Relaxed structures: Pnma YScO3(100) on P21/m ZrSe3(001)

1 cell of YScO3(100) on 2 of ZrSe3(001), with [001] along [100]; the film is strained by +0.0% and −4.6% in the plane and +1.8% along its normal. The learned potential PET-MAD placed the film on the substrate, for up to three pairs of terminations. DFT then relaxed up to 6 Å on each side of the interface, with the rest of the substrate held and the rest of the film rigid, and the same atoms of each slab alone.

The interface (42 O, 14 Sc, 36 Se, 14 Y and 12 Zr atoms), relaxed in r2SCAN+rVV10:
118
Lattice="0 5.4177 0 -7.522 0 0 0 0 60.48" pbc="T T F"
Se -6.58 5.232 6.843
Se -2.819 5.232 6.843
Se -6.589 2.155 6.868
Se -2.828 2.155 6.868
Zr -4.704 0.978 8.488
Zr -0.943 0.978 8.488
Se -4.701 3.69 9.475
Se -0.94 3.69 9.475
Se -6.583 0.977 10.471
Se -2.822 0.977 10.471
Zr -6.582 3.688 11.457
Zr -2.821 3.688 11.457
Se -4.701 2.49 13.061
Se -0.94 2.49 13.061
Se -4.701 4.844 13.119
Se -0.94 4.844 13.119
Se -6.582 1.056 16.298
Se -2.821 1.056 16.298
Se -6.582 3.41 16.355
Se -2.821 3.41 16.355
Zr -4.701 2.211 17.96
Zr -0.94 2.211 17.96
Se -4.701 4.924 18.932
Se -0.94 4.924 18.932
Se -6.582 2.209 19.948
Se -2.821 2.209 19.948
Zr -6.582 4.922 20.921
Zr -2.821 4.922 20.921
Se -4.701 3.724 22.525
Se -0.94 3.724 22.525
Se -4.701 0.66 22.582
Se -0.94 0.66 22.582
Se -6.582 2.29 25.762
Se -2.821 2.29 25.762
Se -6.582 4.644 25.819
Se -2.821 4.644 25.819
Zr -4.701 3.445 27.424
Zr -0.94 3.445 27.424
Se -0.942 0.734 28.38
Se -4.702 0.752 28.406
Se -6.585 3.444 29.411
Se -2.819 3.445 29.412
Zr -6.613 0.741 30.382
Zr -2.793 0.741 30.383
Se -4.705 4.901 31.899
Se -0.942 1.941 31.969
Se -0.943 5.007 32.01
Se -4.703 1.83 32.179
O -6.793 3.715 34.572
O -2.66 3.717 34.571
O -0.966 0.875 34.967
Y -4.727 3.008 35.159
Sc -6.727 0.077 35.48
Sc -2.728 0.077 35.48
O -4.728 5.134 35.627
Y -0.968 2.876 35.712
O -6.13 1.85 36.55
O -3.325 1.851 36.55
O -7.07 4.646 37.256
O -2.386 4.646 37.256
Y -4.728 0.342 37.894
O -0.967 2.195 37.947
Sc -6.617 2.908 38.307
Sc -2.838 2.908 38.311
O -4.727 3.64 38.598
Y -0.967 0.141 38.747
O -6.133 1.237 39.431
O -3.326 1.236 39.431
O -7.077 3.941 40.121
O -2.364 3.94 40.118
Y -4.735 2.86 40.822
O -0.971 0.942 40.875
Sc -6.609 0.228 41.221
Sc -2.849 0.226 41.221
Y -0.961 3.011 41.616
O -4.728 4.932 41.567
O -6.141 1.934 42.318
O -3.331 1.93 42.321
O -7.092 4.642 43.03
O -2.381 4.642 43.033
Y -4.722 0.305 43.735
O -0.965 2.224 43.785
Sc -6.607 2.938 44.129
Sc -2.848 2.937 44.129
Y -0.975 0.151 44.528
O -4.73 3.652 44.476
O -6.122 1.235 45.235
O -3.314 1.231 45.23
O -7.077 3.941 45.941
O -2.364 3.94 45.938
Y -4.735 2.86 46.642
O -0.971 0.942 46.695
Sc -6.609 0.228 47.041
Sc -2.849 0.226 47.041
Y -0.961 3.011 47.436
O -4.728 4.932 47.387
O -6.141 1.934 48.138
O -3.331 1.93 48.141
O -7.09 4.634 48.815
O -2.367 4.634 48.815
Y -4.729 0.317 49.523
O -0.97 2.24 49.666
Sc -6.594 2.97 49.947
Sc -2.867 2.969 49.943
O -4.73 3.684 50.319
Y -0.97 0.107 50.361
O -6.148 1.232 51.003
O -3.31 1.232 51.004
O -7.088 4.043 51.682
O -2.373 4.042 51.683
O -0.968 0.724 52.637
Y -4.729 3.02 52.58
Sc -6.482 0.395 52.785
Sc -2.976 0.394 52.786
Y -0.969 2.854 53.02
O -4.729 5.015 53.322
O -6.456 2.189 53.669
O -3.004 2.187 53.672

The strained slab of Pnma YScO3(100) alone (42 O, 14 Sc and 14 Y atoms), relaxed in r2SCAN+rVV10:
70
Lattice="0 5.4177 0 -7.522 0 0 0 0 33.6" pbc="T T F"
O -6.77 3.705 7.259
O -2.694 3.705 7.26
O -0.971 0.877 7.611
Y -4.732 3.035 7.898
Sc -6.742 0.078 8.141
Sc -2.722 0.078 8.142
O -4.732 5.176 8.277
Y -0.971 2.871 8.355
O -6.14 1.846 9.239
O -3.325 1.846 9.24
O -7.073 4.655 9.925
O -2.393 4.656 9.927
Y -4.732 0.361 10.563
O -0.972 2.202 10.612
Sc -6.629 2.918 10.981
Sc -2.836 2.918 10.984
O -4.732 3.648 11.251
Y -0.972 0.152 11.414
O -6.136 1.251 12.109
O -3.334 1.251 12.109
O -7.081 3.954 12.791
O -2.369 3.954 12.788
O -0.975 0.956 13.545
Y -4.74 2.873 13.492
Sc -6.614 0.241 13.892
Sc -2.853 0.239 13.892
O -4.732 4.945 14.238
Y -0.965 3.025 14.287
O -6.146 1.948 14.988
O -3.336 1.944 14.992
O -7.097 4.656 15.7
O -2.385 4.655 15.703
Y -4.727 0.319 16.405
O -0.97 2.238 16.455
Sc -6.612 2.951 16.799
Sc -2.853 2.951 16.8
O -4.735 3.665 17.146
Y -0.98 0.165 17.198
O -6.127 1.249 17.906
O -3.319 1.245 17.9
O -7.081 3.954 18.611
O -2.369 3.954 18.608
Y -4.74 2.873 19.312
O -0.975 0.956 19.365
Sc -6.614 0.241 19.711
Sc -2.853 0.239 19.712
Y -0.965 3.025 20.107
O -4.732 4.945 20.057
O -6.146 1.948 20.808
O -3.336 1.944 20.811
O -7.095 4.648 21.485
O -2.371 4.648 21.486
Y -4.734 0.33 22.193
O -0.974 2.253 22.336
Sc -6.598 2.983 22.617
Sc -2.871 2.983 22.613
Y -0.974 0.12 23.031
O -4.735 3.698 22.989
O -6.153 1.246 23.673
O -3.315 1.245 23.674
O -7.093 4.056 24.352
O -2.377 4.056 24.353
Y -4.733 3.034 25.25
O -0.973 0.737 25.307
Sc -6.487 0.409 25.455
Sc -2.981 0.408 25.456
Y -0.974 2.868 25.69
O -4.734 5.029 25.993
O -6.46 2.203 26.339
O -3.008 2.2 26.343
